Relaxed structures: Pcca BiGaO3(100) on Pca21 HfO2(100)

1 cell of BiGaO3(100) on 2 of HfO2(100), with [010] along [001]; the film is strained by +1.5% and −2.1% in the plane and +0.8% along its normal. The learned potential PET-MAD placed the film on the substrate, for up to three pairs of terminations. DFT then relaxed up to 6 Å on each side of the interface, with the rest of the substrate held and the rest of the film rigid, and the same atoms of each slab alone.

The interface (14 Bi, 14 Ga, 28 Hf and 98 O atoms), relaxed in r2SCAN+rVV10:
154
Lattice="0 5.0371 0 -10.0294 0 0 0 0 50.4" pbc="T T F"
O -10.015 3.817 6.691
O -5 3.817 6.691
O -7.566 1.127 6.877
O -2.552 1.127 6.877
Hf -8.826 2.534 7.625
Hf -3.812 2.534 7.625
Hf -6.237 4.989 7.807
Hf -1.223 4.989 7.807
O -7.309 3.434 8.494
O -2.295 3.434 8.494
O -9.947 1.286 8.742
O -4.932 1.286 8.742
O -9.92 3.794 9.281
O -4.905 3.794 9.281
O -7.291 0.844 9.62
O -2.277 0.844 9.62
Hf -6.211 2.518 10.216
Hf -1.196 2.518 10.216
Hf -8.851 5.009 10.541
Hf -3.836 5.009 10.541
O -7.85 3.27 11.112
O -2.835 3.27 11.112
O -5.198 1.26 11.533
O -0.183 1.26 11.533
O -5.206 3.772 11.84
O -0.191 3.772 11.84
O -7.884 0.694 12.327
O -2.869 0.694 12.327
Hf -8.864 2.522 12.846
Hf -3.849 2.522 12.846
Hf -6.18 0.003 13.187
Hf -1.165 0.003 13.187
O -7.16 3.213 13.705
O -2.146 3.213 13.705
O -9.826 1.261 14.242
O -4.812 1.261 14.242
O -9.826 3.779 14.402
O -4.812 3.779 14.402
O -7.16 0.694 14.939
O -2.146 0.694 14.939
Hf -6.18 2.522 15.457
Hf -1.165 2.522 15.457
Hf -8.864 0.003 15.798
Hf -3.849 0.003 15.798
O -7.884 3.213 16.317
O -2.869 3.213 16.317
O -5.218 1.261 16.854
O -0.203 1.261 16.854
O -5.218 3.779 17.013
O -0.203 3.779 17.013
O -7.884 0.694 17.55
O -2.869 0.694 17.55
Hf -8.864 2.522 18.068
Hf -3.849 2.522 18.068
Hf -6.18 0.003 18.41
Hf -1.165 0.003 18.41
O -7.16 3.213 18.928
O -2.146 3.213 18.928
O -4.821 1.247 19.432
O -9.827 1.274 19.469
O -4.815 3.762 19.611
O -9.805 3.799 19.663
O -7.195 0.701 20.185
O -2.131 0.698 20.159
Hf -6.198 2.5 20.667
Hf -1.149 2.529 20.7
Hf -3.809 5.006 20.983
Hf -8.883 0.028 21.089
O -2.852 3.191 21.568
O -7.812 3.317 21.678
O -5.196 1.186 21.971
O -0.197 1.29 22.099
O -5.199 3.679 22.17
O -0.22 3.8 22.268
O -2.893 0.665 22.756
O -7.872 0.801 22.928
Hf -3.865 2.458 23.317
Hf -8.929 2.581 23.417
Hf -6.156 4.901 23.45
Hf -1.231 5.014 23.685
O -2.161 3.186 24.193
O -7.264 3.399 24.385
O -5.218 1.304 24.547
O -9.971 1.28 24.696
O -4.7 3.899 24.672
O -9.751 3.873 24.869
O -2.403 0.68 25.351
Ga -3.889 4.905 26.046
Ga -9.162 0.12 26.057
Bi -6.164 2.523 26.128
Bi -1.441 2.477 26.192
O -7.964 1.368 26.63
O -3.304 3.364 26.902
O -5.07 0.576 27.321
O -0.014 4.539 27.557
O -7.226 3.819 27.896
O -2.256 1.171 28.041
Bi -8.668 2.532 28.717
Ga -6.153 5.017 28.758
Bi -3.759 2.403 28.854
Ga -1.201 5.019 28.908
O -7.023 1.406 29.532
O -2.075 3.562 29.622
O -5.174 4.331 30.187
O -0.129 0.67 30.251
O -3.14 1.268 30.696
O -8.14 3.602 30.694
Bi -6.517 2.447 31.544
Bi -1.502 2.443 31.544
Ga -9.065 4.951 31.538
Ga -4.051 4.953 31.55
O -8.162 1.276 32.385
O -3.131 3.598 32.389
O -5.105 0.605 32.934
O -0.13 4.248 32.886
O -2.111 1.258 33.424
O -7.122 3.594 33.425
Bi -8.756 2.412 34.274
Bi -3.741 2.412 34.27
Ga -6.204 4.941 34.28
Ga -1.189 4.941 34.266
O -7.123 1.261 35.118
O -2.1 3.586 35.116
O -0.093 0.604 35.612
O -5.147 4.249 35.661
O -3.14 1.268 36.154
O -8.14 3.602 36.152
Bi -6.517 2.447 37.002
Bi -1.502 2.443 37.001
Ga -9.065 4.951 36.996
Ga -4.051 4.953 37.007
O -8.162 1.276 37.843
O -3.131 3.598 37.847
O -5.21 0.669 38.247
O -0.115 4.222 38.325
O -2.027 1.33 38.939
O -6.948 3.426 39.006
Ga -6.08 4.914 39.675
Ga -1.086 5 39.701
Bi -8.659 2.375 39.805
Bi -3.705 2.498 39.827
O -7.294 0.898 40.63
O -1.989 3.676 40.627
O -4.736 4.432 40.802
O -9.956 0.483 41.028
O -3.029 1.55 41.828
Ga -8.393 0.059 41.933
O -7.908 3.305 41.88
Ga -4.233 0.241 42.376
Bi -1.774 2.994 42.636
O -5.731 0.954 43.111
O -3.282 4.127 43.399
O -8.535 0.912 43.536
Bi -7.083 2.372 43.695

The strained slab of Pcca BiGaO3(100) alone (14 Bi, 14 Ga and 42 O atoms), relaxed in r2SCAN+rVV10:
70
Lattice="0 5.0371 0 -10.0294 0 0 0 0 32" pbc="T T F"
Bi -7.071 2.53 6.617
O -8.454 4.033 6.723
O -3.209 0.748 6.899
O -5.638 3.869 7.122
Bi -1.729 1.896 7.686
Ga -4.208 4.644 7.902
Ga -8.457 4.839 8.343
O -8.017 1.591 8.369
O -3.034 3.314 8.489
O -0.003 4.361 9.179
O -4.738 0.43 9.476
O -7.333 4.018 9.639
O -1.994 1.238 9.695
Bi -3.712 2.38 10.475
Bi -8.663 2.502 10.459
Ga -1.086 4.916 10.561
Ga -6.111 5.004 10.597
O -6.935 1.489 11.222
O -2.056 3.582 11.346
O -0.062 0.657 11.896
O -5.249 4.233 12.035
O -3.143 1.274 12.413
O -8.143 3.608 12.411
Bi -1.506 2.449 13.26
Bi -6.52 2.453 13.261
Ga -9.069 4.957 13.255
Ga -4.054 4.959 13.266
O -8.166 1.282 14.102
O -3.134 3.604 14.106
O -0.133 4.254 14.603
O -5.109 0.611 14.651
O -2.114 1.264 15.141
O -7.125 3.6 15.142
Bi -8.759 2.418 15.991
Bi -3.744 2.418 15.986
Ga -6.208 4.947 15.997
Ga -1.193 4.947 15.982
O -7.126 1.268 16.835
O -2.104 3.592 16.832
O -0.096 0.611 17.329
O -5.151 4.255 17.378
O -3.143 1.274 17.871
O -8.143 3.608 17.869
Bi -1.506 2.449 18.718
Bi -6.52 2.453 18.718
Ga -9.069 4.957 18.712
Ga -4.054 4.959 18.724
O -8.166 1.282 19.559
O -3.134 3.604 19.564
O -5.213 0.675 19.964
O -0.118 4.228 20.042
O -2.031 1.336 20.656
O -6.951 3.432 20.723
Ga -6.084 4.92 21.392
Ga -1.089 5.006 21.418
Bi -8.662 2.381 21.521
Bi -3.709 2.504 21.544
O -7.298 0.904 22.347
O -1.993 3.682 22.344
O -4.739 4.438 22.519
O -9.959 0.489 22.745
O -3.033 1.556 23.545
Ga -8.396 0.065 23.649
O -7.911 3.311 23.596
Ga -4.236 0.247 24.093
Bi -1.777 3 24.353
O -5.734 0.96 24.828
O -3.285 4.133 25.116
O -8.538 0.918 25.253
Bi -7.086 2.378 25.412
